Relaxed structures from a DFT study of an O vacancy near the interface of amorphous Al2O3 on amorphous In3GaZn2O8

They can include metastable forms and reference structures, such as a clean host or a free molecule. Learned potentials proposed many of the starting structures, and made any amorphous part.

A periodic cell (Al104Ga20In60O315Zn40, charge +1, net moment 1 μB), relaxed in HSE06:
539
Lattice="11 11 0 -11 11 0 0 0 26.1985" pbc="T T T"
O 7.55 9.477 0.24
O 0.364 10.044 0.209
O 0.332 21.116 0.177
O -3.399 9.434 0.289
In -2.722 3.51 0.418
In -2.744 14.472 0.369
In 2.596 3.736 0.635
O -5.439 7.17 0.615
O 5.576 7.175 0.612
Zn -4.048 11.215 0.721
Zn -7.376 11.341 0.727
Zn 3.603 11.27 0.711
In 2.63 14.689 0.694
Zn 6.89 11.213 0.826
O -1.704 5.161 1.008
O -1.725 16.11 0.968
Ga -5.234 16.283 0.987
In 3.492 18.461 1.047
In -1.585 20.2 1.044
Ga -5.233 5.281 1.069
In 3.51 7.468 1.124
In -1.544 9.061 1.121
O -4.978 14.15 1.108
O 1.361 18.805 1.08
O 1.353 7.716 1.164
O 6.013 14.157 1.191
In -0.018 17.242 1.159
O 3.908 5.198 1.416
In 0.166 5.995 1.443
O 3.895 16.198 1.438
Zn 0.089 2.374 1.649
Zn 0.028 13.171 1.562
O -1.784 2.246 1.728
O 3.313 9.634 1.733
O -7.691 9.69 1.716
O -1.84 13.19 1.693
O 3.431 12.932 1.832
Zn -9.631 9.784 1.931
O -7.659 13.007 1.911
Zn 1.363 9.684 2.024
O 1.087 3.957 2.269
O -1.529 18.505 2.275
O -5.05 11.077 2.387
O 1.321 14.39 2.404
O -1.397 7.45 2.455
O 5.909 11.013 2.541
O 8.879 10.5 2.619
O 0.857 11.631 2.635
O -10.112 11.753 2.648
Zn -2.455 5.712 2.713
O -1.99 10.42 2.692
O -4.362 16.591 2.653
Zn -2.421 16.604 2.697
O -4.406 5.679 2.755
In -5.574 13.064 2.751
In 5.334 13.08 2.841
O -7.071 7.269 3.092
O 4.104 7.269 3.162
Ga 2.284 12.668 3.321
Zn 4.15 5.073 3.393
Zn 4.192 16.197 3.448
O 0.59 17.404 3.39
In -6.678 9.394 3.528
Ga -8.577 12.479 3.476
Zn -2.111 2.693 3.556
In 4.33 9.566 3.554
Ga 10.326 11.018 3.639
Zn -2.008 13.566 3.553
O 0.28 20.376 3.579
O 0.74 6.481 3.675
O 0.416 9.326 3.839
Ga -0.575 10.912 3.765
O 7.141 12.965 3.948
O -1.504 4.481 4.017
O -3.749 12.847 3.952
O -1.462 15.383 3.954
Ga -0.755 18.673 3.981
In -3.652 10.618 4.095
Ga -0.621 7.678 4.191
O -4.808 8.899 4.204
In 7.335 10.708 4.231
O 3.534 11.463 4.197
O -6.186 14.427 4.179
In 0.721 15.41 4.194
Zn 2.3 18.079 4.174
In 0.708 4.414 4.321
O -7.325 11.32 4.259
O 4.74 14.521 4.273
In 6.488 6.82 4.355
Zn 2.546 7.071 4.398
In -4.432 6.88 4.598
O 6.066 8.995 4.62
O -0.983 1.476 4.67
O 2.741 5.181 4.804
O -0.829 12.427 4.78
O 2.671 16.285 4.817
O -2.439 18.092 4.829
O 1.836 2.517 4.879
O 1.845 13.611 4.874
O -2.311 7.135 5.055
O -8.035 8.648 5.165
O 3.183 8.699 5.292
Zn 1.195 20.398 5.34
O -1.993 10.083 5.534
O 9.048 10.096 5.485
O -4.083 4.954 5.648
In -4.586 13.772 5.614
O -3.991 15.814 5.59
Zn 1.39 9.32 5.678
In 6.353 13.796 5.705
O -0.084 18.928 5.75
O 5.237 6.602 5.967
Zn -6.545 11.398 6.025
In -1.956 15.866 5.998
In -1.996 4.942 6.066
O 0.039 7.983 6.087
O -4.42 11.443 6.082
Zn 3.591 11.47 6.135
In 3.209 14.808 6.123
In 3.223 3.768 6.154
O -5.773 6.877 6.208
O 6.946 11.675 6.18
O 0.147 15.724 6.22
O 0.122 4.742 6.309
Zn 0.963 12.694 6.281
Zn 1.16 1.537 6.484
In -1.985 11.908 6.54
In 9.085 12.015 6.547
In 4.94 8.45 6.639
O 4.491 13.197 6.615
O -6.388 13.259 6.6
In -2.06 19.347 6.706
O -9.787 10.588 6.803
O 1.683 10.853 6.779
O -2.747 13.856 6.791
O -2.834 3.052 6.883
In -1.974 8.389 6.893
In -7.116 8.139 7.024
Zn 0.416 17.464 6.988
Zn 0.38 6.4 7.229
Zn -5.017 16.312 7.195
Zn -5.067 5.434 7.279
O 4.609 10.354 7.379
O -0.382 1.924 7.502
O -6.589 10.162 7.547
O -1.64 17.375 7.513
O 2.164 2.768 7.723
O -1.631 6.388 7.688
O 7.09 8.762 7.693
O -0.26 12.254 7.695
O 2.048 13.822 7.71
O 1.786 18.691 7.818
O -3.739 8.742 7.942
O 4.273 4.585 7.96
O 4.218 15.613 7.979
In -4.529 10.722 8.112
In 6.533 10.941 8.117
Ga 0.9 20.414 8.145
Ga 0.663 10.61 8.427
O -2.661 11.584 8.558
O 8.449 11.58 8.627
O -0.835 19.974 8.601
O 4.594 7.821 8.736
In -6.972 13.463 8.672
In 3.967 13.465 8.682
O -0.861 9.396 8.804
In -3.179 13.777 8.895
In 7.832 13.89 8.944
O -4.109 15.833 8.89
In 0.379 3.007 9.024
O -4.172 4.931 8.967
O -5.006 12.723 9.012
O 6.006 12.841 9.035
O -6.57 7.828 9.087
In 0.439 13.817 9.097
O 1.867 9.367 9.227
Zn -2.24 16.543 9.158
Zn -2.32 5.649 9.324
In 3.891 9.812 9.324
Zn 1.914 7.431 9.375
O -1.4 14.77 9.414
In 6.553 8.031 9.628
In -4.467 8.002 9.737
In -7.095 9.913 9.724
O 3.356 11.783 9.718
O -1.479 3.922 9.821
O -9.231 9.595 9.77
Zn 2.072 18.47 9.791
In 4.709 5.335 9.853
O -7.608 11.904 9.874
In 4.673 16.315 9.925
O 5.922 9.994 10.104
O 0.369 11.703 10.066
O -5 10.001 10.216
Ga -0.94 8.219 10.278
In -1.653 11.171 10.334
O -2.584 18.173 10.309
Ga -0.974 19.119 10.251
O 0.01 1.366 10.363
O 1.696 3.854 10.368
O -2.551 7.272 10.44
O 0.349 6.97 10.518
In 9.279 11.35 10.491
O 1.634 14.783 10.466
Zn -9.336 11.495 10.614
O 0.341 17.923 10.633
O 3.063 6.5 10.736
O 4.433 14.339 10.667
O -6.494 14.367 10.654
Zn -5.128 12.823 10.949
Zn 2.051 11.145 10.994
O -2.931 12.767 10.968
O 7.977 12.947 11.031
Zn 5.941 13.008 11.025
O 3.059 17.334 10.982
O -5.096 6.496 11.149
O 5.865 6.571 11.088
O -1.234 20.559 11.472
Ga 2.911 3.053 11.587
O -1.167 9.543 11.614
In 1.329 5.485 11.652
Ga 2.874 14.034 11.659
O 3.291 9.626 11.794
O -7.37 9.438 11.897
In 1.188 16.385 11.866
In -1.713 3.26 12.014
Zn 5.288 10.374 12.103
Zn -3.309 17.48 12.114
Zn -3.269 6.534 12.229
In 4.272 7.488 12.181
In -6.61 7.409 12.294
Zn -5.478 10.252 12.311
O -8.822 12.516 12.269
O 2.147 12.499 12.357
In -2.063 13.912 12.415
O -5.57 12.109 12.617
O 5.312 12.183 12.599
O -0.345 14.956 12.557
O -0.192 4.504 12.693
O 2.858 4.473 12.747
O -3.134 4.656 12.711
O -3.263 15.651 12.726
O -4.898 8.53 12.835
O 5.847 8.697 12.761
O 2.792 15.347 12.894
O -0.923 1.577 13.225
Ga -1.161 19.994 13.274
Ga -1.1 8.916 13.382
O -0.951 12.32 13.377
O -2.549 18.768 13.403
Ga 0.898 1.477 13.569
O -2.416 7.64 13.596
In -8.561 9.408 13.612
In 2.399 9.393 13.683
Ga 0.874 12.469 13.658
O 0.54 19.413 13.712
O 0.576 8.212 13.786
O 3.327 7.533 13.974
O 0.716 16.751 13.959
O 3.326 18.505 13.995
Ga 5.942 12.711 14.246
O 5.528 14.639 14.195
Al -3.768 4.142 14.268
Ga -5.077 12.705 14.273
O -3.278 13.447 14.338
O -5.56 14.602 14.255
Al -3.901 15.186 14.289
Al -0.044 15.236 14.269
Al 0.098 4.29 14.412
Zn 3.672 4.4 14.439
O 7.697 13.415 14.432
In 6.93 8.754 14.521
O -9.624 10.965 14.479
Zn 3.782 15.357 14.463
In -3.944 8.709 14.643
O 1.33 10.935 14.553
O 6.438 10.762 14.732
O 1.003 2.842 14.766
O 1.254 5.506 14.834
O 9.426 10.039 14.763
O -4.555 10.728 14.774
O 0.981 13.906 14.782
O -1.567 9.935 14.876
Al 0.663 18.136 14.954
Al 0.76 7.134 15.196
In 9.171 12.163 15.209
O -1.408 4.445 15.318
In -1.829 12.066 15.301
O -1.427 15.437 15.343
O -3.774 5.567 15.405
O -3.809 16.586 15.407
O -7.967 9.374 15.684
O 3.136 9.457 15.683
Al -7.403 7.632 15.839
O -0.918 18.306 15.796
O 3.988 5.834 15.871
O -0.857 7.265 15.947
O -5.394 7.7 15.942
Al 3.651 7.701 15.87
O 5.6 7.724 15.905
O 4.029 16.789 15.914
Al -2.085 5.946 16.003
Al -2.108 16.969 15.986
O -5.704 12.6 16.07
O 5.287 12.598 16.051
Al -9.19 10.534 16.215
O 1.866 17.879 16.185
Al -1.311 20.041 16.247
O 2.988 3.57 16.277
Al 1.862 10.54 16.275
O 3.024 14.55 16.307
Al -5.27 5.885 16.443
Al 5.677 5.911 16.449
Al -1.268 8.986 16.382
Al 6.234 11.147 16.437
O 1.952 7.175 16.46
O 7.994 8.585 16.531
Al -4.797 11.132 16.48
Al 1.248 2.643 16.578
Al 2.234 5.293 16.561
O -2.979 8.556 16.637
Al 1.245 13.663 16.576
O -0.594 2.069 16.694
O -0.588 13.086 16.717
Al 2.371 16.223 16.72
O -8.911 12.132 16.844
O 0.305 9.74 16.923
O -3.086 11.433 16.883
O 7.937 11.43 16.852
O 2.084 12.157 16.873
O 0.261 20.738 16.88
Al -6.494 13.93 16.982
Al 4.549 13.896 17.002
O 0.685 15.361 17.041
O 0.617 4.315 17.099
Al -1.213 3.665 17.29
Al -1.216 14.696 17.26
O 5.7 15.228 17.282
O -5.321 15.251 17.271
O -5.521 9.846 17.418
O 5.508 9.883 17.401
Al -4.494 8.284 17.514
Al 6.515 8.317 17.477
O -2.137 5.243 17.631
O -2.13 16.271 17.615
O -7.187 7.763 17.85
O 8.04 13.943 17.782
O -2.966 13.965 17.76
O 3.955 7.792 17.89
O -4.408 6.457 17.978
O -4.394 17.478 17.952
Al -3.746 4.486 18.134
Al -3.753 15.518 18.108
O -8.43 10.266 18.195
O 2.602 10.278 18.202
Al -6.947 9.41 18.342
O 2.517 5.348 18.352
Al 4.106 9.445 18.361
Al -3.059 12.346 18.389
Al 7.954 12.313 18.369
O -6.837 13.085 18.473
O 4.18 13.085 18.498
O 2.539 16.339 18.467
Al 0.805 20.653 18.628
O 1.426 2.587 18.735
Al 0.843 9.654 18.663
Al -8.469 12.136 18.696
Al 2.542 12.158 18.723
O 1.432 13.615 18.763
Al 2.694 7.001 18.858
Al 1.098 4.417 19.017
Al 2.676 17.996 18.963
O -0.807 3.539 19.146
O -4.545 11.684 19.115
O 6.47 11.684 19.137
O -0.794 14.557 19.121
Al 1.077 15.418 19.072
O 1.333 8.057 19.192
O 6.825 8.604 19.234
O -0.861 9.143 19.23
O 1.305 19.049 19.153
O -4.201 8.575 19.262
O -0.868 20.143 19.253
O 0.049 5.808 19.447
O -1.672 11.967 19.405
O 9.332 11.957 19.4
O 0.035 16.815 19.445
Al -0.116 1.914 19.504
O -10.22 11.243 19.519
O 0.79 11.254 19.534
Al -0.115 12.918 19.509
Al -3.796 6.845 19.708
Al -3.797 17.878 19.689
O -3.533 4.796 19.884
Al -1.566 5.086 19.898
Al -0.341 7.487 19.905
O -3.528 15.794 19.863
Al -1.578 16.091 19.907
Al -0.356 18.494 19.909
O -2.083 6.86 20.025
Al -5.952 12.605 19.957
Al 5.071 12.607 19.982
O -2.091 17.861 20.045
O -6.492 9.403 20.124
O 4.529 9.428 20.14
Al -1.522 10.404 20.239
Al 9.477 10.41 20.249
Al -4.639 10.043 20.273
Al 6.376 10.053 20.279
O -7.673 11.91 20.394
O 3.333 11.927 20.415
O 3.425 6.825 20.484
O 3.411 17.826 20.551
O 1.848 4.332 20.849
O -5.082 6.446 20.891
O 5.927 6.455 20.869
O 1.812 15.36 20.91
O -3.037 10.254 21.035
O -5.101 13.889 20.952
O 5.9 13.892 20.989
O 7.968 10.267 21.054
O 0.463 1.944 21.234
O 0.448 12.949 21.249
Al -6.188 7.819 21.276
Al 4.804 7.819 21.263
O -5.437 11.423 21.35
Al -4.871 15.696 21.302
Al 6.13 15.691 21.335
Al -10.039 11.233 21.413
Al 0.953 11.23 21.447
O 5.571 11.429 21.369
O -8.929 9.859 21.54
O 2.079 9.859 21.543
Al -7.22 10.518 21.462
Al 3.789 10.533 21.473
O -1.181 4.686 21.599
Al 2.934 5.539 21.573
O 0.114 7.493 21.627
O -1.164 15.666 21.602
Al 2.93 16.536 21.648
O 0.142 18.476 21.619
O -0.589 10.427 21.71
O 10.417 10.455 21.712
O 6.151 8.849 21.947
O -4.863 8.859 21.948
Al 1.374 3.144 22.058
Al 1.358 14.136 22.095
O 4.352 4.632 22.189
O 4.345 15.619 22.229
Al -4.501 12.735 22.271
Al 6.504 12.73 22.31
Al 1.691 8.18 22.365
Al 1.69 19.192 22.375
Al 0.086 5.792 22.481
Al 0.098 16.787 22.499
O -7.382 8.301 22.573
O 3.611 8.267 22.575
Al -3.452 9.602 22.619
Al 7.542 9.624 22.634
O 1.863 6.323 22.738
O -2.835 13.313 22.658
O 8.161 13.337 22.692
O -3.828 4.884 22.849
O -3.819 15.878 22.813
O 1.866 17.343 22.803
Al -2.173 4.146 22.969
O -8.239 13.457 22.987
O 2.756 13.454 23.009
Al -2.178 15.114 22.95
O 0.619 4.069 23.311
O -7.024 10.942 23.268
O 3.985 10.942 23.277
O -2.053 8.883 23.437
Al -0.579 9.961 23.388
O -9.994 11.471 23.411
O 1.017 11.453 23.393
O 0.63 15.074 23.359
Al -0.559 21.059 23.402
O -3.969 11.104 23.53
O 7.017 11.116 23.549
Al -6.862 14.447 23.492
Al 4.14 14.426 23.527
O -2.032 19.953 23.456
O -5.424 13.415 23.661
O 5.576 13.402 23.705
O -1.196 16.926 23.739
O -1.196 5.893 23.751
Al -8.353 11.896 23.846
Al 2.647 11.883 23.847
O 0.733 19.868 23.838
O 0.742 8.825 23.858
O 5.002 6.442 24.116
O -6.006 6.451 24.112
Al -6.846 7.93 24.189
Al 4.121 7.902 24.206
Al -2.456 12.49 24.206
Al -4.447 16.774 24.22
Al -4.467 5.76 24.265
Al -5.586 10.807 24.298
Al 5.413 10.811 24.327
Al 8.543 12.562 24.259
Al -1.769 7.379 24.417
Al -1.764 18.422 24.37
O -1.18 11.286 24.511
O 9.824 11.366 24.544
O -1.659 3.381 24.602
O -1.662 14.358 24.576
O -5.593 9.111 24.801
O 5.365 9.106 24.799
O -3.448 18.136 24.821
O -3.454 7.104 24.863
Al 0.076 3.867 24.956
Al 0.071 14.785 24.986
Al 0.525 0.649 25.315
Al 0.528 11.539 25.294
O -6.99 14.392 25.283
O 4.007 14.382 25.313
O 2.824 19.094 25.311
O 2.808 8.03 25.358
O -8.656 11.628 25.521
O 2.345 11.58 25.51
O -4.42 4.608 25.617
Al 1.013 8.406 25.629
O -3.537 12.766 25.599
Al -5.32 13.572 25.555
Al 5.689 13.584 25.619
O -4.399 15.616 25.562
Al 1.041 19.505 25.579
O 7.461 12.801 25.658
O -0.745 7.772 25.789
Al -4.452 8.211 25.83
Al 6.53 8.216 25.797
O 5.213 11.735 25.84
O -5.808 11.753 25.788
O 0.412 13.239 25.822
O -0.728 18.79 25.766
O 0.458 2.347 25.866
O 1.049 4.944 25.969
O 0.986 15.835 26.1
